Relaxed structures: Ca2Co3As4

In Ca2Co3As4, every Co atom was replaced by Ir or Au. Each began in the structure of Ca2Co3As4, and the atoms and the lattice relaxed within its symmetry.

Ca2Co3As4 (P4mm), spin-polarized, relaxed in r2SCAN (VASP):
{"group": "P4mm", "cell": {"a": 4.033, "c": 9.579}, "sites": [["As", "1a", 0, 0, 0.6108], ["As", "1b", 0.5, 0.5, 0.8629], ["As", "2c", 0, 0.5, 0.2461], ["Ca", "1a", 0, 0, 0.0081], ["Ca", "1b", 0.5, 0.5, 0.4954], ["Co", "1a", 0, 0, 0.3656], ["Co", "2c", 0, 0.5, 0.7431]]}

Ca2Co3As4 (P4mm), spin-polarized, relaxed in PBEsol (Quantum ESPRESSO):
{"group": "P4mm", "cell": {"a": 3.976, "c": 9.536}, "sites": [["As", "1a", 0, 0, 0.609], ["As", "1b", 0.5, 0.5, 0.8707], ["As", "2c", 0, 0.5, 0.2429], ["Ca", "1a", 0, 0, 0.0071], ["Ca", "1b", 0.5, 0.5, 0.4937], ["Co", "1a", 0, 0, 0.366], ["Co", "2c", 0, 0.5, 0.7446]]}

Ca2Co3As4 (P4mm), spin-polarized, relaxed in LDA (VASP):
{"group": "P4mm", "cell": {"a": 3.932, "c": 9.452}, "sites": [["As", "1a", 0, 0, 0.6087], ["As", "1b", 0.5, 0.5, 0.8717], ["As", "2c", 0, 0.5, 0.2423], ["Ca", "1a", 0, 0, 0.007], ["Ca", "1b", 0.5, 0.5, 0.4937], ["Co", "1a", 0, 0, 0.3661], ["Co", "2c", 0, 0.5, 0.7448]]}

Ca2Co3As4 (P4mm), spin-polarized, relaxed in mBEEF (VASP):
{"group": "P4mm", "cell": {"a": 4.017, "c": 9.586}, "sites": [["As", "1a", 0, 0, 0.6119], ["As", "1b", 0.5, 0.5, 0.8583], ["As", "2c", 0, 0.5, 0.2488], ["Ca", "1a", 0, 0, 0.0073], ["Ca", "1b", 0.5, 0.5, 0.496], ["Co", "1a", 0, 0, 0.3667], ["Co", "2c", 0, 0.5, 0.7417]]}

Ca2Ir3As4 (P4mm), relaxed in PBEsol (Quantum ESPRESSO):
{"group": "P4mm", "cell": {"a": 4.115, "c": 9.91}, "sites": [["As", "1a", 0, 0, 0.6054], ["As", "1b", 0.5, 0.5, 0.8921], ["As", "2c", 0, 0.5, 0.2309], ["Ca", "1a", 0, 0, 0.0071], ["Ca", "1b", 0.5, 0.5, 0.4884], ["Ir", "1a", 0, 0, 0.3646], ["Ir", "2c", 0, 0.5, 0.751]]}

Ca2Ir3As4 (P4mm), relaxed in LDA (VASP):
{"group": "P4mm", "cell": {"a": 4.091, "c": 9.814}, "sites": [["As", "1a", 0, 0, 0.6055], ["As", "1b", 0.5, 0.5, 0.8939], ["As", "2c", 0, 0.5, 0.2294], ["Ca", "1a", 0, 0, 0.0075], ["Ca", "1b", 0.5, 0.5, 0.4882], ["Ir", "1a", 0, 0, 0.3641], ["Ir", "2c", 0, 0.5, 0.7516]]}

Ca2Ir3As4 (P4mm), relaxed in mBEEF (VASP):
{"group": "P4mm", "cell": {"a": 4.111, "c": 10.023}, "sites": [["As", "1a", 0, 0, 0.6047], ["As", "1b", 0.5, 0.5, 0.8812], ["As", "2c", 0, 0.5, 0.2384], ["Ca", "1a", 0, 0, 0.0084], ["Ca", "1b", 0.5, 0.5, 0.4899], ["Ir", "1a", 0, 0, 0.3665], ["Ir", "2c", 0, 0.5, 0.7468]]}

Ca2Au3As4 (P4mm), unstable to distortion according to a learned potential, relaxed in PBEsol (Quantum ESPRESSO):
{"group": "P4mm", "cell": {"a": 4.189, "c": 10.622}, "sites": [["As", "1a", 0, 0, 0.6044], ["As", "1b", 0.5, 0.5, 0.9155], ["As", "2c", 0, 0.5, 0.2152], ["Au", "1a", 0, 0, 0.3734], ["Au", "2c", 0, 0.5, 0.7572], ["Ca", "1a", 0, 0, 0.9887], ["Ca", "1b", 0.5, 0.5, 0.4945]]}

Ca2Au3As4 (P4mm), unstable to distortion according to a learned potential, relaxed in LDA (VASP):
{"group": "P4mm", "cell": {"a": 4.154, "c": 10.52}, "sites": [["As", "1a", 0, 0, 0.6042], ["As", "1b", 0.5, 0.5, 0.9171], ["As", "2c", 0, 0.5, 0.2143], ["Au", "1a", 0, 0, 0.373], ["Au", "2c", 0, 0.5, 0.7573], ["Ca", "1a", 0, 0, 0.9887], ["Ca", "1b", 0.5, 0.5, 0.4951]]}

Ca2Au3As4 (P4mm), unstable to distortion according to a learned potential, relaxed in mBEEF (VASP):
{"group": "P4mm", "cell": {"a": 4.248, "c": 10.557}, "sites": [["As", "1a", 0, 0, 0.6067], ["As", "1b", 0.5, 0.5, 0.8994], ["As", "2c", 0, 0.5, 0.2263], ["Au", "1a", 0, 0, 0.3752], ["Au", "2c", 0, 0.5, 0.7525], ["Ca", "1a", 0, 0, 0.9929], ["Ca", "1b", 0.5, 0.5, 0.4896]]}

Ca2Ir3As4 (P4mm), held on the lattice of Ca2Co3As4, relaxed in r2SCAN (VASP):
{"group": "P4mm", "cell": {"a": 4.034, "c": 9.576}, "sites": [["As", "1a", 0, 0, 0.6058], ["As", "1b", 0.5, 0.5, 0.9015], ["As", "2c", 0, 0.5, 0.2244], ["Ca", "1a", 0, 0, 0.0071], ["Ca", "1b", 0.5, 0.5, 0.4875], ["Ir", "1a", 0, 0, 0.3625], ["Ir", "2c", 0, 0.5, 0.754]]}

Ca2Ir3As4 (P4mm), held on the lattice of Ca2Co3As4, relaxed in PBEsol (Quantum ESPRESSO):
{"group": "P4mm", "cell": {"a": 3.976, "c": 9.535}, "sites": [["As", "1a", 0, 0, 0.6059], ["As", "1b", 0.5, 0.5, 0.9087], ["As", "2c", 0, 0.5, 0.2192], ["Ca", "1a", 0, 0, 0.0052], ["Ca", "1b", 0.5, 0.5, 0.488], ["Ir", "1a", 0, 0, 0.3622], ["Ir", "2c", 0, 0.5, 0.7565]]}

Ca2Ir3As4 (P4mm), held on the lattice of Ca2Co3As4, relaxed in LDA (VASP):
{"group": "P4mm", "cell": {"a": 3.932, "c": 9.452}, "sites": [["As", "1a", 0, 0, 0.6058], ["As", "1b", 0.5, 0.5, 0.9113], ["As", "2c", 0, 0.5, 0.2173], ["Ca", "1a", 0, 0, 0.0052], ["Ca", "1b", 0.5, 0.5, 0.4881], ["Ir", "1a", 0, 0, 0.3619], ["Ir", "2c", 0, 0.5, 0.7572]]}

Ca2Ir3As4 (P4mm), held on the lattice of Ca2Co3As4, relaxed in mBEEF (VASP):
{"group": "P4mm", "cell": {"a": 4.017, "c": 9.586}, "sites": [["As", "1a", 0, 0, 0.6059], ["As", "1b", 0.5, 0.5, 0.8959], ["As", "2c", 0, 0.5, 0.2286], ["Ca", "1a", 0, 0, 0.0067], ["Ca", "1b", 0.5, 0.5, 0.4884], ["Ir", "1a", 0, 0, 0.3631], ["Ir", "2c", 0, 0.5, 0.7522]]}
